Relaxed structures: I4/mcm Ir3Si(001) on P4/nmm CaHCl(001)

1 cell of Ir3Si(001) on 2 of CaHCl(001), with [010] along [110]; the film is strained by +3.0% and +3.0% in the plane and −2.5% along its normal. The learned potential PET-MAD placed the film on the substrate, for up to three pairs of terminations. DFT then relaxed up to 6 Å on each side of the interface, with the rest of the substrate held and the rest of the film rigid, and the same atoms of each slab alone.

The interface (12 Ca, 12 Cl, 12 H, 18 Ir and 6 Si atoms), relaxed in r2SCAN+rVV10:
60
Lattice="3.8077 3.8077 0 -3.8077 3.8077 0 0 0 44.8" pbc="T T F"
Cl -1.903 3.813 7.185
Cl 1.905 3.813 7.185
Ca 0.002 1.907 8.333
Ca 0.002 5.715 8.333
H -0.001 0.002 9.642
H -1.905 1.907 9.642
H 1.902 1.907 9.642
H -0.001 3.809 9.642
Ca -1.906 3.811 10.954
Ca 1.901 3.811 10.954
Cl 0 1.904 12.013
Cl 0 5.712 12.013
Cl -1.904 3.808 14.057
Cl 1.904 3.808 14.057
Ca 0 1.904 15.116
Ca 0 5.712 15.116
H 0 0 16.439
H -1.904 1.904 16.439
H 1.904 1.904 16.439
H 0 3.808 16.439
Ca -1.904 3.808 17.761
Ca 1.904 3.808 17.761
Cl 0 1.904 18.821
Cl 0 5.712 18.821
Cl -1.904 3.808 20.864
Cl 1.904 3.808 20.864
Ca 0.004 1.902 21.913
Ca 0 5.713 21.913
H -0.001 0.004 23.213
H -1.898 1.9 23.218
H -0.001 3.81 23.218
H -1.897 5.708 23.213
Ca -1.904 3.792 24.531
Ca 1.891 3.805 24.532
Cl 0.035 1.885 25.524
Cl -0.013 5.742 25.524
Ir 0.24 2.445 28.047
Ir 0.559 5.921 28.048
Si -1.721 3.938 28.149
Si 2.056 3.974 28.149
Ir -0.148 0.31 29.898
Ir -1.57 5.539 29.901
Ir -1.571 2.684 30.16
Ir 0.804 4.117 30.163
Ir 0.342 2.146 31.953
Si 2.393 4.101 31.959
Si -1.585 4.27 31.959
Ir 0.267 6.03 31.954
Ir -1.604 1.705 33.886
Ir 2.201 2.654 33.89
Ir -3.032 4.085 33.888
Ir -0.17 4.083 33.885
Ir 0.296 2.174 35.797
Si -1.592 4.069 35.78
Si 2.218 4.086 35.783
Ir 0.299 5.986 35.796
Ir 0.817 4.075 37.643
Ir -1.605 5.463 37.645
Ir -0.217 0.268 37.657
Ir -1.608 2.691 37.655

The strained slab of I4/mcm Ir3Si(001) alone (18 Ir and 6 Si atoms), relaxed in r2SCAN+rVV10:
24
Lattice="3.8077 3.8077 0 -3.8077 3.8077 0 0 0 23.04" pbc="T T F"
Ir 0.212 2.422 6.76
Si -1.702 3.934 6.753
Si 2.064 3.976 6.753
Ir 0.552 5.889 6.759
Ir -0.15 0.298 8.529
Ir -1.572 5.527 8.53
Ir -1.559 2.702 8.822
Ir 0.833 4.119 8.822
Ir 0.352 2.143 10.599
Si 2.418 4.096 10.609
Si -1.579 4.287 10.609
Ir 0.273 6.029 10.601
Ir -1.599 1.7 12.534
Ir 2.206 2.649 12.538
Ir -3.027 4.08 12.537
Ir -0.166 4.077 12.533
Ir 0.3 2.169 14.445
Si -1.588 4.064 14.428
Si 2.222 4.081 14.431
Ir 0.304 5.98 14.445
Ir -0.212 0.262 16.305
Ir -1.604 2.686 16.303
Ir 0.822 4.069 16.291
Ir -1.601 5.457 16.293

The interface (12 Ca, 12 Cl, 12 H, 18 Ir and 6 Si atoms), relaxed in r2SCAN+rVV10:
60
Lattice="3.8077 3.8077 0 -3.8077 3.8077 0 0 0 44.8" pbc="T T F"
Cl -1.903 3.813 7.2
Cl 1.905 3.813 7.2
Ca 0.002 1.907 8.348
Ca 0.002 5.715 8.348
H -0.001 0.002 9.658
H -1.905 1.907 9.657
H 1.902 1.907 9.657
H -0.001 3.809 9.658
Ca -1.906 3.811 10.969
Ca 1.901 3.811 10.969
Cl 0 1.904 12.028
Cl 0 5.712 12.028
Cl -1.904 3.808 14.072
Cl 1.904 3.808 14.072
Ca 0 1.904 15.132
Ca 0 5.712 15.132
H 0 0 16.454
H -1.904 1.904 16.454
H 1.904 1.904 16.454
H 0 3.808 16.454
Ca -1.904 3.808 17.776
Ca 1.904 3.808 17.776
Cl 0 1.904 18.836
Cl 0 5.712 18.836
Cl -1.904 3.808 20.88
Cl 1.904 3.808 20.88
Ca 0.004 1.904 21.938
Ca -0.002 5.712 21.938
H 1.905 1.905 23.231
H -3.803 3.803 23.247
H 0 3.804 23.246
H -1.903 1.91 23.262
Ca -1.901 3.822 24.572
Ca 1.907 3.826 24.58
Cl 0.059 1.901 25.543
Cl -0.053 5.709 25.543
Ir 0.52 1.312 27.976
Ir 1.912 3.736 28.001
Ir -0.503 5.119 27.973
Ir -1.895 2.676 28.117
Ir 0 3.363 29.891
Si 1.911 5.042 29.926
Si -1.893 5.277 29.852
Ir 0.016 7.169 29.891
Ir -0.487 1.467 31.815
Ir 1.912 2.855 31.806
Ir -1.897 3.866 31.8
Ir 0.503 5.276 31.817
Ir 0.007 3.365 33.74
Si -1.9 5.267 33.743
Si 1.912 5.268 33.742
Ir 0.007 7.173 33.748
Ir 0.468 1.462 35.662
Ir -1.895 2.904 35.659
Ir 1.91 3.828 35.665
Ir -0.454 5.267 35.662
Ir 0.005 3.36 37.573
Si -1.899 5.272 37.61
Si 1.918 5.276 37.611
Ir 0.012 7.171 37.57

The strained slab of I4/mcm Ir3Si(001) alone (18 Ir and 6 Si atoms), relaxed in r2SCAN+rVV10:
24
Lattice="3.8077 3.8077 0 -3.8077 3.8077 0 0 0 23.04" pbc="T T F"
Ir 0.569 1.431 6.736
Ir -1.889 2.777 6.747
Ir 1.919 3.887 6.72
Ir -0.541 5.239 6.731
Ir 0.015 3.352 8.597
Si 1.906 5.211 8.614
Si -1.886 5.256 8.614
Ir 0.005 7.156 8.596
Ir -0.488 1.45 10.517
Ir 1.913 2.856 10.524
Ir -1.897 3.846 10.518
Ir 0.502 5.259 10.523
Ir 0.008 3.352 12.448
Si -1.899 5.254 12.452
Si 1.913 5.255 12.45
Ir 0.008 7.16 12.456
Ir 0.469 1.448 14.371
Ir -1.895 2.891 14.368
Ir 1.911 3.815 14.374
Ir -0.454 5.254 14.371
Ir 0.005 3.347 16.282
Si -1.898 5.259 16.319
Si 1.919 5.263 16.32
Ir 0.013 7.157 16.279
